Relaxed structures from a DFT study of these cases:
- bis(diethylamino)silane adsorbed on a full inhibitor layer of (dimethylamino)trimethylsilane (bound by SiMe3(NMe2) + H* → SiC3H9* + C2H7N; 2.8 per nm²) on amorphous SiO2 with 4.1 OH per nm²
- the reaction O-H* + SiH2(NEt2)2 → O-SiH2(NEt2)* + HNEt2 (SiH2(NEt2)2 = bis(diethylamino)silane) at a full inhibitor layer of (dimethylamino)trimethylsilane (bound by SiMe3(NMe2) + H* → SiC3H9* + C2H7N; 2.8 per nm²) on amorphous SiO2 with 4.1 OH per nm²
- the reaction O-[C3H9Si]* + SiH2(NEt2)2 → O-SiH2(NEt2)* + [C3H9Si]NEt2 (SiH2(NEt2)2 = bis(diethylamino)silane) at a full inhibitor layer of (dimethylamino)trimethylsilane (bound by SiMe3(NMe2) + H* → SiC3H9* + C2H7N; 2.8 per nm²) on amorphous SiO2 with 4.1 OH per nm²
- bis(diethylamino)silane adsorbed on a full inhibitor layer of (dimethylamino)trimethylsilane (bound by SiMe3(NMe2) + H* → SiC3H9* + C2H7N; 2.8 per nm²), less one molecule per cell, on amorphous SiO2 with 4.1 OH per nm²
- the reaction O-H* + SiH2(NEt2)2 → O-SiH2(NEt2)* + HNEt2 (SiH2(NEt2)2 = bis(diethylamino)silane) at a full inhibitor layer of (dimethylamino)trimethylsilane (bound by SiMe3(NMe2) + H* → SiC3H9* + C2H7N; 2.8 per nm²), less one molecule per cell, on amorphous SiO2 with 4.1 OH per nm²
- the reaction O-[C3H9Si]* + SiH2(NEt2)2 → O-SiH2(NEt2)* + [C3H9Si]NEt2 (SiH2(NEt2)2 = bis(diethylamino)silane) at a full inhibitor layer of (dimethylamino)trimethylsilane (bound by SiMe3(NMe2) + H* → SiC3H9* + C2H7N; 2.8 per nm²), less one molecule per cell, on amorphous SiO2 with 4.1 OH per nm²

They can include metastable forms and reference structures, such as a clean host or a free molecule. Learned potentials proposed many of the starting structures, and made any amorphous part.

A slab (C17H58N2O60Si33), relaxed in r2SCAN+rVV10 with the first 34 atoms held:
170
Lattice="12.0481 0 0 -0.1842 12.0409 0 0 0 30" pbc="T T F"
H 6.495 8.504 6
H 1.397 2.37 6.221
H 5.891 4.253 6.189
H 11.44 11.547 6.236
O 0.269 11.591 6.618
O 0.771 2.226 6.933
O 8.161 3.645 7.092
H 10.633 4.226 7.212
Si 6.606 3.958 7.436
Si 6.571 8.685 7.449
Si 0.771 0.764 7.654
O 7.192 10.182 7.744
H 2.94 4.14 7.884
Si 9.444 3.98 8.027
O 5.941 2.668 8.148
O 7.549 7.546 8.092
O 5.076 8.57 8.086
O 2.237 0.405 8.21
O 6.488 5.182 8.481
O 9.145 0.083 8.704
O 11.695 0.874 8.784
O 9.067 5.368 8.81
O 3.884 10.753 8.875
O 9.703 2.679 8.951
Si 7.654 6.183 8.968
Si 7.948 10.878 9.001
Si 3.326 0.06 9.346
Si 10.2 1.178 9.301
Si 4.285 9.267 9.312
O 8.806 9.659 9.647
O 2.968 8.441 9.835
O 6.863 11.426 10.101
O 5.329 9.28 10.562
O 2.308 11.819 10.685
Si 3.012 4.302 9.33
O 3.027 5.897 9.466
O 4.47 1.162 9.661
Si 5.356 2.515 9.658
O 4.376 3.743 9.99
O 1.798 3.611 10.153
O 7.288 6.453 10.515
Si 2.856 7.024 10.579
O 6.538 2.63 10.768
O 10.339 1.096 10.906
Si 9.221 9.474 11.206
O 1.414 6.792 11.283
O 10.706 10.004 11.477
O 11.737 3.277 11.558
O 4.139 7.041 11.589
O 9.042 3.182 11.734
Si 1.305 3.329 11.673
O 9.013 7.957 11.699
Si 7.121 11.466 11.719
Si 10.452 2.372 11.912
Si 7.672 7.081 11.94
Si 4.973 8.41 11.922
Si 7.606 2.454 11.968
Si 1.999 0.3 12.131
O 7.902 0.871 12.08
O 8.216 10.364 12.087
O 1.971 1.935 12.211
O 0.315 11.834 12.37
O 6.414 7.968 12.528
O 1.708 4.59 12.646
Si 1.182 6.137 12.757
Si 11.388 10.632 12.804
O 5.928 11.191 12.784
O 3.99 9.26 12.88
O 7.985 5.954 13.045
O 2.754 11.636 13.254
O 10.685 1.871 13.417
O 11.723 6.145 13.356
O 0.199 9.391 13.388
O 7.102 2.864 13.452
O 1.945 7.22 13.717
O 10.285 11.296 13.808
Si 3.358 10.298 13.955
Si 1.135 8.498 14.365
Si 5.948 11.299 14.43
Si 10.236 0.733 14.478
H 4.315 3.473 14.502
Si 8.339 6.172 14.621
H 5.234 4.975 14.665
O 9.692 7.064 14.721
O 6.129 0.826 14.8
Si 7.292 1.937 14.787
O 8.708 1.149 14.873
Si 11.227 6.58 14.87
H 6.639 7.593 14.851
O 2.268 9.526 14.88
H 0.574 3.29 14.951
O 4.528 10.738 14.96
C 4.628 4.247 15.209
O 7.129 10.492 15.153
H 1.874 2.136 15.291
O 8.709 4.807 15.396
O 7.093 6.907 15.352
O 0.115 7.806 15.417
H 3.725 4.757 15.555
C 1.112 2.774 15.747
H 8.026 4.178 15.713
O 11.143 0.767 15.789
O 11.37 5.364 15.919
H 10.559 4.838 15.992
O 7.023 2.906 16.06
H 1.619 3.541 16.338
H 9.438 8.762 16.327
H 10 10.435 16.398
Si 5.553 3.526 16.653
H 4.376 1.341 16.766
Si 12.015 1.754 16.8
C 9.31 9.714 16.842
Si 7.556 10.302 16.775
H 2.716 6.569 17.066
H 9.986 3.162 17.158
H 6.536 8.08 17.266
H 5.33 9.375 17.3
H 1.705 0.102 17.37
H 8.309 0.63 17.351
H 6.582 5.634 17.438
H 2.785 8.771 17.409
C 4.561 2.171 17.451
H 6.586 0.309 17.598
C 6.358 9.112 17.563
H 3.589 2.576 17.747
H 1.253 5.849 17.74
H 1.42 9.812 17.732
C 7.403 11.924 17.683
C 10.788 2.759 17.782
H 8.864 6.413 17.763
C 0.943 0.652 17.928
C 6.064 4.795 17.904
H 9.609 9.578 17.886
C 2.297 6.087 17.953
H 11.068 7.416 18.045
H 2.843 5.153 18.111
C 2.223 9.249 18.217
H 11.275 3.595 18.289
H 3.613 10.92 18.3
H 5.042 1.781 18.351
H 5.193 5.197 18.427
H 0.121 11.964 18.433
H 10.315 2.132 18.544
H 6.727 4.35 18.65
H 11.118 5.762 18.581
H 1.459 1.233 18.698
H 6.443 9.172 18.651
H 7.586 11.736 18.745
C 9.185 6.673 18.774
C 10.704 6.747 18.83
H 8.731 7.63 19.039
C 3.131 10.21 18.978
N 1.633 8.215 19.057
C 2.406 6.988 19.18
H 8.788 5.912 19.448
H 3.463 7.221 19.378
H 3.914 9.666 19.511
H 11.792 9.795 19.545
H 2.554 10.78 19.71
H 2.045 6.438 20.056
N 11.235 7.225 20.102
Si 0.3 8.521 20.09
H 10.641 4.491 20.469
H 0.201 4.876 21.091
C 11.179 5.016 21.26
C 10.826 6.5 21.293
H 9.745 6.607 21.459
H 0.64 8.707 21.531
H 11.313 6.971 22.15
H 10.915 4.542 22.207

A slab (C17H58N2O60Si33), relaxed in r2SCAN+rVV10 with the first 34 atoms held:
170
Lattice="12.0481 0 0 -0.1842 12.0409 0 0 0 30" pbc="T T F"
H 6.495 8.504 6
H 1.397 2.37 6.221
H 5.891 4.253 6.189
H 11.44 11.547 6.236
O 0.269 11.591 6.618
O 0.771 2.226 6.933
O 8.161 3.645 7.092
H 10.633 4.226 7.212
Si 6.606 3.958 7.436
Si 6.571 8.685 7.449
Si 0.771 0.764 7.654
O 7.192 10.182 7.744
H 2.94 4.14 7.884
Si 9.444 3.98 8.027
O 5.941 2.668 8.148
O 7.549 7.546 8.092
O 5.076 8.57 8.086
O 2.237 0.405 8.21
O 6.488 5.182 8.481
O 9.145 0.083 8.704
O 11.695 0.874 8.784
O 9.067 5.368 8.81
O 3.884 10.753 8.875
O 9.703 2.679 8.951
Si 7.654 6.183 8.968
Si 7.948 10.878 9.001
Si 3.326 0.06 9.346
Si 10.2 1.178 9.301
Si 4.285 9.267 9.312
O 8.806 9.659 9.647
O 2.968 8.441 9.835
O 6.863 11.426 10.101
O 5.329 9.28 10.562
O 2.308 11.819 10.685
Si 3.015 4.303 9.327
O 3.042 5.899 9.455
O 4.471 1.16 9.661
Si 5.357 2.514 9.658
O 4.375 3.74 9.992
O 1.796 3.619 10.146
O 7.287 6.45 10.516
Si 2.859 7.02 10.57
O 6.537 2.632 10.769
O 10.335 1.096 10.906
Si 9.207 9.477 11.213
O 1.41 6.78 11.258
O 11.736 3.274 11.549
O 10.686 10.011 11.508
O 4.134 7.04 11.588
O 9.042 3.187 11.731
Si 1.303 3.327 11.665
O 9.005 7.958 11.703
Si 7.112 11.476 11.719
Si 10.449 2.373 11.911
Si 7.667 7.077 11.943
Si 4.969 8.408 11.92
Si 7.606 2.46 11.969
Si 1.985 0.297 12.124
O 7.905 0.876 12.078
O 8.194 10.362 12.093
O 1.97 1.931 12.195
O 0.296 11.844 12.358
O 6.408 7.964 12.529
O 1.705 4.586 12.639
Si 1.174 6.132 12.733
Si 11.378 10.646 12.826
O 5.905 11.225 12.773
O 3.992 9.261 12.882
O 7.978 5.952 13.051
O 11.712 6.145 13.323
O 2.717 11.617 13.256
O 10.68 1.883 13.42
O 0.202 9.41 13.407
O 7.104 2.875 13.453
O 1.936 7.218 13.69
O 10.305 11.318 13.855
Si 3.344 10.289 13.955
Si 1.131 8.485 14.361
Si 5.92 11.331 14.418
Si 10.232 0.766 14.503
H 4.394 3.435 14.5
H 5.281 4.959 14.62
Si 8.334 6.182 14.626
O 9.697 7.058 14.715
O 6.105 0.855 14.802
Si 7.285 1.949 14.791
Si 11.225 6.555 14.845
H 6.639 7.609 14.824
O 8.689 1.147 14.867
H 1.968 1.955 14.853
O 2.278 9.49 14.89
O 4.503 10.768 14.951
H 0.741 3.221 15.051
O 7.098 10.514 15.133
C 4.672 4.245 15.18
O 7.1 6.943 15.347
O 8.704 4.823 15.412
O 0.114 7.775 15.405
H 3.751 4.751 15.477
C 1.38 2.513 15.584
H 8.034 4.175 15.72
O 11.088 0.878 15.84
H 10.547 4.8 15.931
O 11.371 5.308 15.863
O 7.037 2.918 16.069
H 2.077 3.105 16.182
H 9.344 8.764 16.281
H 1.493 11.365 16.368
H 9.9 10.422 16.52
H 3.179 6.711 16.571
Si 0.369 1.404 16.683
Si 5.588 3.586 16.659
H 1.584 5.964 16.825
Si 7.456 10.295 16.767
H 4.323 1.457 16.87
C 9.192 9.666 16.872
H 5.179 9.403 17.09
C 1.142 11.95 17.221
C 2.471 6.357 17.324
H 6.364 8.105 17.279
H 8.283 0.593 17.378
H 6.757 5.646 17.403
C 4.6 2.278 17.535
C 6.166 9.155 17.49
H 6.542 0.336 17.578
H 1.749 8.348 17.672
C 7.339 11.913 17.685
H 2.206 0.199 17.803
H 11.308 3.28 17.83
H 0.533 11.292 17.844
H 3.677 2.726 17.917
C 6.123 4.889 17.867
H 2.949 5.531 17.858
H 10.426 6.856 17.889
H 9.447 9.44 17.911
C 11.785 2.353 18.149
H 9.277 4.699 18.252
H 5.253 5.404 18.282
C 2.108 7.5 18.261
H 5.141 1.869 18.391
H 8.799 7.124 18.49
H -0.097 9.299 18.584
H 6.117 9.286 18.573
H 11.057 1.774 18.723
H 6.672 4.437 18.697
H 0.556 2.623 18.822
C 9.788 6.736 18.771
H 3.021 7.847 18.771
H 7.487 11.707 18.75
C 9.684 5.253 19.102
N 1.062 7.158 19.218
H 10.669 4.85 19.339
H 1.374 5.093 19.442
Si 11.89 8.278 19.665
N 10.36 7.53 19.853
H 7.811 8.582 19.881
H 9.027 5.074 19.955
C 1.318 5.998 20.061
H 3.477 6.17 20.3
H 8.907 9.807 20.529
H 0.447 5.862 20.71
C 8.433 8.845 20.738
C 2.577 6.109 20.915
C 9.49 7.775 20.994
H 0.05 8.944 20.986
H 8.999 6.84 21.288
H 2.538 7.001 21.544
H 2.676 5.235 21.563
H 7.776 8.963 21.603
H 10.11 8.077 21.841

A slab (C17H58N2O60Si33), relaxed in r2SCAN+rVV10 with the first 34 atoms held:
170
Lattice="12.0481 0 0 -0.1842 12.0409 0 0 0 30" pbc="T T F"
H 6.495 8.504 6
H 1.397 2.37 6.221
H 5.891 4.253 6.189
H 11.44 11.547 6.236
O 0.269 11.591 6.618
O 0.771 2.226 6.933
O 8.161 3.645 7.092
H 10.633 4.226 7.212
Si 6.606 3.958 7.436
Si 6.571 8.685 7.449
Si 0.771 0.764 7.654
O 7.192 10.182 7.744
H 2.94 4.14 7.884
Si 9.444 3.98 8.027
O 5.941 2.668 8.148
O 7.549 7.546 8.092
O 5.076 8.57 8.086
O 2.237 0.405 8.21
O 6.488 5.182 8.481
O 9.145 0.083 8.704
O 11.695 0.874 8.784
O 9.067 5.368 8.81
O 3.884 10.753 8.875
O 9.703 2.679 8.951
Si 7.654 6.183 8.968
Si 7.948 10.878 9.001
Si 3.326 0.06 9.346
Si 10.2 1.178 9.301
Si 4.285 9.267 9.312
O 8.806 9.659 9.647
O 2.968 8.441 9.835
O 6.863 11.426 10.101
O 5.329 9.28 10.562
O 2.308 11.819 10.685
Si 3.016 4.301 9.328
O 3.048 5.898 9.451
O 4.472 1.16 9.66
Si 5.358 2.513 9.657
O 4.376 3.738 9.993
O 1.799 3.619 10.155
O 7.286 6.453 10.515
Si 2.866 7.019 10.567
O 6.54 2.631 10.766
O 10.335 1.095 10.906
Si 9.217 9.471 11.207
O 1.42 6.779 11.256
O 11.733 3.274 11.55
O 10.704 9.997 11.477
O 4.143 7.037 11.584
O 9.039 3.181 11.747
Si 1.301 3.327 11.672
O 9.008 7.955 11.704
Si 7.117 11.467 11.72
Si 10.449 2.369 11.914
Si 7.668 7.077 11.943
Si 4.971 8.408 11.92
Si 7.6 2.454 11.972
Si 1.999 0.296 12.134
O 7.9 0.871 12.078
O 8.209 10.361 12.086
O 1.965 1.932 12.21
O 0.316 11.824 12.368
O 6.411 7.966 12.532
O 1.696 4.587 12.649
Si 1.177 6.14 12.731
Si 11.384 10.626 12.804
O 5.923 11.198 12.786
O 3.983 9.256 12.875
O 7.974 5.946 13.045
O 11.706 6.177 13.293
O 2.752 11.631 13.26
O 10.692 1.868 13.42
O 0.188 9.386 13.4
O 7.079 2.862 13.452
O 1.942 7.218 13.694
O 10.277 11.294 13.799
Si 3.353 10.288 13.958
Si 1.131 8.483 14.364
Si 5.942 11.303 14.432
Si 10.222 0.729 14.47
Si 8.328 6.159 14.622
H 4.333 3.422 14.652
O 9.686 7.044 14.717
O 6.103 0.83 14.811
O 8.688 1.142 14.842
Si 7.275 1.934 14.787
H 5.169 4.973 14.804
Si 11.222 6.555 14.825
H 6.612 7.557 14.826
O 2.262 9.514 14.884
H 0.697 3.206 15.042
O 4.531 10.718 14.96
O 7.144 10.517 15.145
H 1.907 1.959 15.392
C 4.614 4.21 15.356
O 8.703 4.795 15.397
O 7.084 6.901 15.351
O 0.113 7.766 15.404
H 8.026 4.162 15.721
H 3.69 4.668 15.715
O 11.102 0.754 15.798
C 1.178 2.641 15.841
O 11.385 5.283 15.802
H 10.56 4.783 15.899
O 7.042 2.892 16.074
H 9.439 8.747 16.224
H 10.063 10.389 16.394
H 1.726 3.361 16.454
Si 11.99 1.682 16.847
Si 5.616 3.514 16.76
C 9.343 9.671 16.791
Si 7.613 10.329 16.752
H 3.229 8.095 16.89
H 4.425 1.337 16.974
H 10.008 3.158 17.142
H 4.155 6.613 17.091
H 6.391 8.192 17.155
H 8.482 0.626 17.34
H 2.394 6.604 17.342
H 1.302 11.891 17.412
H 6.653 5.651 17.492
C 3.31 7.183 17.485
H 5.386 9.604 17.514
H 6.745 0.388 17.572
C 4.671 2.172 17.635
C 6.397 9.194 17.58
C 7.539 11.954 17.663
C 10.776 2.735 17.795
H 9.623 9.461 17.828
C 0.811 0.496 17.979
H 3.73 2.594 18.002
C 6.217 4.777 17.979
H 9.808 6.52 17.996
H 0.08 5.676 18.081
H 2.747 9.851 18.064
H 11.261 3.561 18.316
H 0.064 7.402 18.286
H 5.213 1.785 18.5
H 10.257 2.126 18.54
H -0.087 11.896 18.503
H 6.975 4.334 18.632
H 5.398 5.124 18.613
H 6.651 9.106 18.641
H 1.406 1.02 18.73
H 7.701 11.753 18.726
H 1.482 4.097 18.82
C 11.827 6.465 18.778
C 10.313 6.432 18.962
C 3.517 7.51 18.961
H 4.502 7.971 19.101
C 2.545 9.768 19.14
H 1.559 10.211 19.297
H 9.982 5.499 19.422
H 3.537 6.577 19.535
N 2.476 8.366 19.513
H 9.985 7.256 19.599
H 3.613 11.607 19.553
H 4.581 10.153 19.809
C 1.644 4.124 19.901
C 3.581 10.576 19.916
N 0.527 6.353 20.025
H 2.655 4.497 20.079
H 1.589 3.099 20.277
H 11.676 4.537 20.55
C 0.613 5.018 20.591
Si 1.349 7.726 20.632
H 0.452 8.882 20.91
H 3.333 10.593 20.98
H 0.864 5.1 21.651
H 1.962 7.226 21.895

A slab (C9H36O60Si32), relaxed in r2SCAN+rVV10 with the first 34 atoms held:
137
Lattice="12.0481 0 0 -0.1842 12.0409 0 0 0 27.5" pbc="T T F"
H 6.495 8.504 6
H 1.397 2.37 6.221
H 5.891 4.253 6.189
H 11.44 11.547 6.235
O 0.269 11.591 6.618
O 0.771 2.226 6.933
O 8.161 3.645 7.092
H 10.633 4.226 7.212
Si 6.606 3.958 7.436
Si 6.571 8.685 7.449
Si 0.771 0.764 7.654
O 7.192 10.182 7.743
H 2.94 4.14 7.884
Si 9.444 3.98 8.027
O 5.941 2.668 8.148
O 7.549 7.546 8.092
O 5.076 8.57 8.086
O 2.237 0.405 8.21
O 6.488 5.182 8.481
O 9.145 0.083 8.704
O 11.695 0.874 8.784
O 9.067 5.368 8.81
O 3.884 10.753 8.875
O 9.703 2.679 8.951
Si 7.654 6.183 8.968
Si 7.948 10.878 9
Si 3.326 0.06 9.347
Si 10.2 1.178 9.301
Si 4.285 9.267 9.312
O 8.806 9.659 9.647
O 2.968 8.441 9.835
O 6.863 11.426 10.101
O 5.329 9.28 10.562
O 2.308 11.819 10.685
Si 3.012 4.303 9.329
O 3.03 5.898 9.463
O 4.471 1.162 9.661
Si 5.357 2.516 9.657
O 4.376 3.742 9.989
O 1.798 3.613 10.153
O 7.289 6.452 10.516
Si 2.856 7.023 10.578
O 6.542 2.635 10.764
O 10.34 1.097 10.906
Si 9.22 9.474 11.206
O 1.414 6.784 11.281
O 10.707 10 11.477
O 11.741 3.275 11.563
O 4.138 7.042 11.588
O 9.047 3.183 11.738
Si 1.309 3.329 11.675
O 9.011 7.958 11.7
Si 7.122 11.471 11.718
Si 10.455 2.37 11.916
Si 7.672 7.079 11.942
Si 4.972 8.41 11.922
Si 7.608 2.46 11.965
Si 1.997 0.299 12.131
O 7.904 0.876 12.075
O 8.215 10.367 12.086
O 1.974 1.933 12.209
O 0.311 11.836 12.364
O 6.413 7.967 12.529
O 1.718 4.587 12.648
Si 1.188 6.134 12.758
Si 11.39 10.63 12.802
O 5.927 11.203 12.782
O 3.993 9.262 12.881
O 7.986 5.954 13.049
O 2.748 11.632 13.254
O 10.689 1.864 13.421
O 7.099 2.872 13.448
O 11.735 6.131 13.368
O 0.21 9.394 13.383
O 1.952 7.224 13.71
O 10.284 11.289 13.806
Si 3.357 10.297 13.957
Si 1.143 8.499 14.362
Si 5.942 11.316 14.427
Si 10.227 0.726 14.475
H 4.285 3.501 14.579
Si 8.35 6.176 14.622
H 5.238 4.986 14.7
O 9.707 7.06 14.714
O 6.115 0.843 14.798
Si 7.288 1.944 14.782
H 6.637 7.577 14.821
O 8.697 1.146 14.856
Si 11.239 6.577 14.88
O 2.273 9.523 14.887
H 0.631 3.242 15.025
O 4.527 10.748 14.956
O 7.127 10.516 15.152
H 1.896 2.035 15.314
C 4.636 4.274 15.268
O 8.723 4.812 15.399
O 7.111 6.927 15.35
O 0.125 7.808 15.414
H 3.754 4.806 15.635
H 8.042 4.18 15.712
O 11.114 0.753 15.801
C 1.158 2.681 15.798
O 11.389 5.374 15.943
H 10.584 4.842 16.021
O 7.038 2.912 16.06
H 9.322 8.674 16.313
H 1.694 3.411 16.408
H 9.972 10.306 16.453
Si 5.592 3.546 16.688
H 4.404 1.37 16.835
Si -0.021 1.678 16.829
Si 7.524 10.308 16.776
C 9.235 9.61 16.86
H 10.043 3.124 17.192
H 6.274 8.189 17.174
H 8.451 0.586 17.345
H 1.395 11.907 17.342
H 5.238 9.606 17.399
C 4.614 2.198 17.515
H 6.689 5.632 17.452
H 6.706 0.407 17.572
C 6.242 9.207 17.56
C 7.483 11.943 17.674
H 3.654 2.607 17.842
C 10.843 2.725 17.822
C 0.898 0.491 17.925
C 6.133 4.82 17.923
H 9.503 9.42 17.904
H 11.343 3.569 18.301
H 5.121 1.804 18.397
H 5.263 5.261 18.416
H 0.022 11.871 18.452
H 10.363 2.127 18.6
H 6.41 9.162 18.64
H 1.492 1.019 18.675
H 6.762 4.37 18.695
H 7.636 11.751 18.741

A slab (C9H36O60Si32), relaxed in r2SCAN+rVV10 with the first 34 atoms held:
137
Lattice="12.0481 0 0 -0.1842 12.0409 0 0 0 27.5" pbc="T T F"
H 6.495 8.504 6
H 1.397 2.37 6.221
H 5.891 4.253 6.189
H 11.44 11.547 6.235
O 0.269 11.591 6.618
O 0.771 2.226 6.933
O 8.161 3.645 7.092
H 10.633 4.226 7.212
Si 6.606 3.958 7.436
Si 6.571 8.685 7.449
Si 0.771 0.764 7.654
O 7.192 10.182 7.743
H 2.94 4.14 7.884
Si 9.444 3.98 8.027
O 5.941 2.668 8.148
O 7.549 7.546 8.092
O 5.076 8.57 8.086
O 2.237 0.405 8.21
O 6.488 5.182 8.481
O 9.145 0.083 8.704
O 11.695 0.874 8.784
O 9.067 5.368 8.81
O 3.884 10.753 8.875
O 9.703 2.679 8.951
Si 7.654 6.183 8.968
Si 7.948 10.878 9
Si 3.326 0.06 9.347
Si 10.2 1.178 9.301
Si 4.285 9.267 9.312
O 8.806 9.659 9.647
O 2.968 8.441 9.835
O 6.863 11.426 10.101
O 5.329 9.28 10.562
O 2.308 11.819 10.685
Si 3.013 4.303 9.327
O 3.04 5.898 9.453
O 4.472 1.161 9.661
Si 5.356 2.515 9.656
O 4.373 3.74 9.991
O 1.795 3.616 10.148
O 7.29 6.452 10.516
Si 2.86 7.02 10.57
O 6.543 2.638 10.758
O 10.337 1.1 10.907
Si 9.213 9.479 11.211
O 1.413 6.776 11.26
O 10.693 10.014 11.501
O 11.738 3.276 11.555
O 4.138 7.038 11.584
O 9.042 3.187 11.744
Si 1.306 3.326 11.668
O 9.008 7.962 11.703
Si 7.115 11.476 11.719
Si 10.451 2.374 11.916
Si 7.671 7.079 11.943
Si 4.971 8.406 11.919
Si 7.601 2.464 11.964
Si 1.994 0.295 12.13
O 7.899 0.88 12.072
O 8.204 10.368 12.091
O 1.971 1.929 12.199
O 0.31 11.832 12.373
O 6.41 7.964 12.53
O 1.717 4.583 12.641
Si 1.184 6.13 12.738
Si 11.379 10.64 12.828
O 5.917 11.215 12.782
O 3.991 9.258 12.877
O 7.986 5.953 13.048
O 11.727 6.135 13.336
O 2.742 11.624 13.256
O 10.69 1.879 13.424
O 7.07 2.877 13.439
O 0.182 9.396 13.418
O 1.946 7.224 13.685
O 10.298 11.318 13.846
Si 3.353 10.288 13.955
Si 1.134 8.483 14.364
Si 5.929 11.325 14.427
Si 10.21 0.763 14.493
H 4.258 3.529 14.643
Si 8.351 6.164 14.622
O 9.714 7.04 14.718
O 6.086 0.852 14.804
O 8.665 1.153 14.829
Si 7.259 1.953 14.776
H 5.212 5.012 14.764
H 6.638 7.563 14.824
H 1.878 1.827 14.92
Si 11.244 6.542 14.861
O 2.27 9.506 14.882
O 4.519 10.741 14.956
O 7.122 10.533 15.148
H 0.785 3.201 15.167
C 4.616 4.296 15.334
O 8.722 4.795 15.39
O 7.117 6.917 15.356
O 0.135 7.762 15.416
C 1.361 2.424 15.675
H 8.043 4.165 15.713
H 3.74 4.826 15.717
O 11.027 0.861 15.855
H 10.565 4.783 15.93
O 11.387 5.297 15.879
O 7.024 2.92 16.057
H 2.124 2.927 16.272
H 9.279 8.611 16.363
H 9.966 10.233 16.359
H 1.359 11.307 16.533
Si 5.604 3.562 16.728
Si 0.268 1.379 16.755
C 9.23 9.586 16.842
Si 7.532 10.319 16.768
H 4.385 1.404 16.912
H 6.209 8.24 17.136
H 8.536 0.568 17.345
C 0.979 11.907 17.363
H 6.782 0.455 17.54
H 6.733 5.642 17.466
H 5.245 9.689 17.46
C 4.66 2.212 17.593
C 6.237 9.243 17.563
C 7.537 11.956 17.663
H 11.123 3.264 17.839
C 6.181 4.834 17.949
H 9.529 9.468 17.887
H 2.018 0.141 17.986
H 3.738 2.628 18.009
H 0.321 11.27 17.96
C 11.628 2.358 18.18
H 5.229 1.79 18.423
H 5.325 5.283 18.459
H 6.447 9.143 18.631
H 10.911 1.762 18.75
H 6.822 4.382 18.709
H 7.662 11.763 18.732
H 0.374 2.666 18.864
